Relaxed surfaces of HgSn4Se4 (C2/m)

Miller indices refer to the conventional cell with roughly a = 29.1 Å, b = 4.1 Å, c = 4.5 Å, beta = 93.6°. A slab's termination, or an adsorbate's site, needn't be the most stable one. Unless it was free, the lattice is the bulk crystal's, which may come from another functional.

A (100) slab (1 Hg, 4 Se and 4 Sn atoms), relaxed in r2SCAN+rVV10 with the first 2 atoms held:
9
Lattice="4.1345 0 0 0 4.4536 0 0 0 25.7423" pbc="T T F"
Se 0 1.962 12.443
Sn 2.067 0.119 12.764
Hg 0 0.026 7.076
Sn 0 2.333 9.731
Se 2.067 4.198 10.052
Sn 0 3.702 15.562
Se 2.067 1.851 15.856
Se 0 4.082 18.265
Sn 2.067 1.491 18.546

A (100) slab (2 Hg, 8 Se and 8 Sn atoms), relaxed in r2SCAN+rVV10:
18
Lattice="4.1345 0 0 0 8.9072 0 0 0 28.325" pbc="T T F"
Hg 0 0.001 7.127
Sn 0 6.772 9.749
Sn 0 2.302 9.766
Se 2.067 4.175 10.009
Se 2.067 8.637 10.081
Se 0 1.944 12.464
Se 0 6.404 12.454
Sn 2.067 4.552 12.724
Sn 2.067 0.095 12.787
Sn 0 3.692 15.538
Sn 0 8.142 15.601
Se 2.067 1.843 15.861
Se 2.067 6.29 15.871
Se 0 4.057 18.244
Se 0 8.52 18.316
Sn 2.067 1.485 18.559
Sn 2.067 5.922 18.576
Hg 2.067 3.786 21.198
